Relaxed structures: F-43m ZnS(110) on I41/a AgTcO4(001)

4 cells of ZnS(110) on 3 of AgTcO4(001), with [1-10] along [110]; the film is strained by +3.2% and −2.7% in the plane and −0.7% along its normal. The learned potential PET-MAD placed the film on the substrate, for up to three pairs of terminations. DFT then relaxed up to 6 Å on each side of the interface, with the rest of the substrate held and the rest of the film rigid, and the same atoms of each slab alone.

The interface (24 Ag, 96 O, 40 S, 24 Tc and 40 Zn atoms), relaxed in r2SCAN+rVV10:
224
Lattice="5.2266 5.2266 0 -10.4532 5.2266 0 0 0 56" pbc="T T F"
O -1.469 0.839 7.555
O -3.767 4.388 7.554
O 1.46 4.388 7.554
O -6.695 6.066 7.555
O -1.469 6.066 7.555
O -3.767 9.615 7.554
Tc -7.843 5.226 8.503
Tc -2.617 5.226 8.503
Tc 2.61 5.226 8.503
Ag -0.005 2.612 8.636
Ag -5.232 7.839 8.636
Ag -0.005 7.839 8.636
O -8.669 6.427 9.449
O -3.442 6.427 9.449
O 1.785 6.427 9.449
O -7.017 4.027 9.453
O -1.791 4.027 9.453
O 3.436 4.027 9.453
O -0.779 1.225 10.542
O -4.452 4.006 10.536
O 0.775 4.006 10.536
O -6.006 6.452 10.542
O -0.779 6.452 10.542
O -4.452 9.233 10.536
Ag -2.617 2.612 11.419
Ag 2.609 2.612 11.419
Ag -2.618 7.839 11.419
Tc -0.001 0.001 11.482
Tc -5.227 5.227 11.482
Tc -0.001 5.227 11.482
O -6.444 4.471 12.442
O -1.218 4.471 12.442
O 4.009 4.471 12.442
O -9.234 5.982 12.44
O -4.007 5.981 12.44
O 1.219 5.981 12.44
O -1.227 1.883 13.428
O -4 3.343 13.428
O 1.227 3.343 13.428
O -6.453 7.11 13.428
O -1.227 7.11 13.428
O -4 8.57 13.428
Tc -5.227 2.613 14.394
Tc 0 2.613 14.394
Ag -7.84 5.227 14.394
Ag -2.613 5.227 14.394
Ag 2.613 5.227 14.394
Tc -5.227 7.84 14.394
O 0.73 1.387 15.36
O -5.957 3.84 15.36
O -0.73 3.84 15.36
O -4.496 6.613 15.36
O 0.73 6.613 15.36
O -5.957 9.067 15.36
O -1.883 1.387 16.289
O -3.343 3.84 16.289
O 1.883 3.84 16.289
O -7.11 6.613 16.289
O -1.883 6.613 16.289
O -3.343 9.067 16.289
Ag 0 0 17.255
Tc -2.613 2.613 17.255
Tc 2.613 2.613 17.255
Ag -5.227 5.227 17.255
Ag 0 5.227 17.255
Tc -2.613 7.84 17.255
O 1.387 1.883 18.221
O -6.613 3.343 18.221
O -1.387 3.343 18.221
O -3.84 7.11 18.221
O 1.387 7.11 18.221
O -6.613 8.57 18.221
O -1.387 0.73 19.151
O -3.84 4.497 19.151
O 1.387 4.497 19.151
O -6.613 5.957 19.151
O -1.387 5.957 19.151
O -3.84 9.723 19.151
Ag -5.227 2.613 20.117
Ag 0 2.613 20.117
Tc -7.84 5.227 20.117
Tc -2.613 5.227 20.117
Tc 2.613 5.227 20.117
Ag -5.227 7.84 20.117
O -7.11 4 21.083
O -1.883 4 21.083
O 3.343 4 21.083
O -8.57 6.453 21.083
O -3.343 6.453 21.083
O 1.883 6.453 21.083
O -0.73 1.227 22.012
O -4.497 4 22.012
O 0.73 4 22.012
O -5.957 6.453 22.012
O -0.73 6.453 22.012
O -4.496 9.226 22.012
Tc 0 0 22.978
Ag -2.613 2.613 22.978
Ag 2.613 2.613 22.978
Tc -5.227 5.227 22.978
Tc 0 5.227 22.978
Ag -2.613 7.84 22.978
O -6.453 4.497 23.944
O -1.227 4.497 23.944
O 4 4.497 23.944
O -9.226 5.957 23.944
O -4 5.957 23.944
O 1.227 5.957 23.944
O -6.375 7.133 24.728
O -1.283 1.917 24.926
O -4.002 8.536 24.902
O 1.199 3.38 25.032
O -1.209 7.095 25.004
O -3.959 3.322 25.058
Ag -7.899 5.156 25.715
Tc -5.263 7.82 25.845
Tc -0.098 2.668 25.935
Ag -2.627 5.248 25.952
Ag 2.563 5.163 25.973
Tc 0.033 7.781 25.988
O -4.503 6.587 26.82
O -5.997 9.106 26.759
O 0.581 1.442 26.903
O -0.849 3.891 26.912
O 0.734 6.522 26.939
O -5.923 3.769 26.97
O -7.195 6.727 27.14
O -3.41 9.091 27.574
O -1.838 1.324 27.884
O -1.851 6.746 28.059
O -3.403 3.607 28.227
O 1.888 3.659 28.338
Tc -7.721 7.398 28.657
Tc -2.545 8.174 28.733
Ag -4.908 5.437 28.85
Ag -5.438 10.094 28.86
Tc -2.478 2.413 29.035
Ag -0.124 5.303 29.203
O -8.655 6.159 29.369
O -6.202 7.59 29.448
O -6.676 4.004 29.585
O -1.145 3.16 29.888
O -3.719 7.655 29.884
O 1.818 6.608 30.09
S -0.428 0.286 31.301
S -4.028 4.329 31.272
S 2.114 3.107 31.38
S -1.261 6.666 31.359
Zn -0.043 2.515 31.571
Zn -6.185 3.714 31.606
Zn 2.566 5.291 31.648
Zn -3.539 6.515 31.646
S -7.463 4.917 33.119
Zn -7.208 7.26 33.091
Zn -4.556 9.831 33.138
S -4.87 7.542 33.198
Zn -3.257 3.407 33.283
S -0.971 3.61 33.363
Zn -0.574 5.872 33.385
S 1.667 6.341 33.433
S -0.23 0.335 35.102
S 2.368 2.953 35.106
Zn -6.557 4.012 35.106
Zn -3.933 6.615 35.136
Zn 0.069 2.633 35.187
S -4.255 4.325 35.16
Zn 2.702 5.251 35.196
S -1.632 6.928 35.158
Zn -3.242 3.328 37.027
S -0.943 3.641 37.026
S -7.476 4.948 37.026
Zn -0.629 5.941 37.027
S 1.671 6.254 37.026
Zn -7.162 7.247 37.027
S -4.863 7.561 37.026
Zn -4.549 9.861 37.027
S -0.289 0.375 38.911
Zn 0.025 2.674 38.912
S 2.324 2.988 38.911
Zn -6.508 3.981 38.912
S -4.209 4.294 38.911
Zn 2.638 5.287 38.912
Zn -3.895 6.594 38.912
S -1.596 6.908 38.911
Zn -3.242 3.328 40.797
S -0.943 3.641 40.796
S -7.476 4.948 40.796
Zn -0.629 5.941 40.797
S 1.671 6.254 40.796
Zn -7.162 7.247 40.797
S -4.863 7.561 40.796
Zn -4.549 9.861 40.797
S -0.289 0.375 42.681
Zn 0.025 2.674 42.682
S 2.324 2.988 42.681
Zn -6.508 3.981 42.682
S -4.209 4.294 42.681
Zn 2.638 5.287 42.682
Zn -3.895 6.594 42.682
S -1.596 6.908 42.681
Zn -3.235 3.322 44.536
Zn -0.622 5.936 44.536
Zn -7.155 7.242 44.536
Zn -4.542 9.856 44.536
S -0.93 3.631 44.583
S -7.464 4.938 44.583
S 1.683 6.244 44.583
S -4.85 7.551 44.583
S -0.289 0.377 46.428
S 2.324 2.99 46.428
S -4.209 4.297 46.428
S -1.596 6.91 46.428
Zn 0.021 2.681 46.534
Zn -6.512 3.987 46.534
Zn 2.635 5.294 46.534
Zn -3.899 6.601 46.534
Zn -2.975 3.057 47.866
Zn -0.361 5.671 47.866
Zn -6.895 6.977 47.866
Zn -4.281 9.591 47.866
S -0.884 3.58 48.45
S -7.417 4.887 48.45
S 1.73 6.194 48.45
S -4.804 7.5 48.45

The strained slab of F-43m ZnS(110) alone (40 S and 40 Zn atoms), relaxed in r2SCAN+rVV10:
80
Lattice="5.2266 5.2266 0 -10.4532 5.2266 0 0 0 30.24" pbc="T T F"
S -0.228 0.315 6.524
S 2.385 2.929 6.524
S -4.148 4.236 6.523
S -1.535 6.849 6.522
Zn 0.295 2.404 7.108
Zn -6.238 3.711 7.107
Zn 2.909 5.017 7.107
Zn -3.625 6.324 7.107
Zn -3.244 3.335 8.439
Zn -0.631 5.949 8.439
Zn -7.164 7.254 8.44
Zn -4.55 9.868 8.44
S -0.942 3.645 8.548
S -7.474 4.951 8.547
S 1.672 6.258 8.548
S -4.861 7.565 8.548
S -0.274 0.364 10.393
Zn 0.035 2.669 10.437
S 2.339 2.977 10.393
Zn -6.498 3.975 10.437
S -4.194 4.284 10.393
Zn 2.648 5.282 10.437
Zn -3.885 6.589 10.437
S -1.581 6.897 10.393
Zn -3.242 3.331 12.294
S -0.943 3.645 12.293
S -7.476 4.952 12.293
Zn -0.629 5.945 12.294
S 1.67 6.258 12.293
Zn -7.162 7.251 12.294
S -4.863 7.565 12.293
Zn -4.549 9.864 12.294
S -0.29 0.378 14.179
Zn 0.025 2.678 14.18
S 2.324 2.992 14.179
Zn -6.509 3.985 14.18
S -4.21 4.298 14.179
Zn 2.638 5.291 14.18
Zn -3.895 6.598 14.18
S -1.596 6.912 14.179
Zn -3.242 3.331 16.065
S -0.943 3.645 16.064
S -7.476 4.952 16.064
Zn -0.629 5.945 16.065
S 1.67 6.258 16.064
Zn -7.162 7.251 16.065
S -4.863 7.565 16.064
Zn -4.549 9.864 16.065
S -0.29 0.378 17.949
S 2.324 2.992 17.949
S -4.21 4.298 17.949
S -1.596 6.912 17.949
Zn 0.025 2.678 17.95
Zn -6.509 3.985 17.95
Zn 2.638 5.291 17.95
Zn -3.895 6.598 17.95
Zn -3.235 3.326 19.804
Zn -0.622 5.94 19.804
Zn -7.155 7.246 19.804
Zn -4.542 9.86 19.804
S -0.931 3.635 19.851
S -7.464 4.941 19.851
S 1.683 6.248 19.851
S -4.85 7.555 19.851
S -0.29 0.381 21.696
S 2.324 2.994 21.696
S -4.21 4.301 21.696
S -1.596 6.914 21.696
Zn 0.021 2.685 21.802
Zn -6.512 3.991 21.802
Zn 2.634 5.298 21.802
Zn -3.899 6.604 21.802
Zn -2.975 3.061 23.134
Zn -0.362 5.675 23.134
Zn -6.895 6.981 23.134
Zn -4.282 9.595 23.134
S -0.884 3.584 23.718
S -7.417 4.891 23.718
S 1.729 6.198 23.718
S -4.804 7.504 23.718
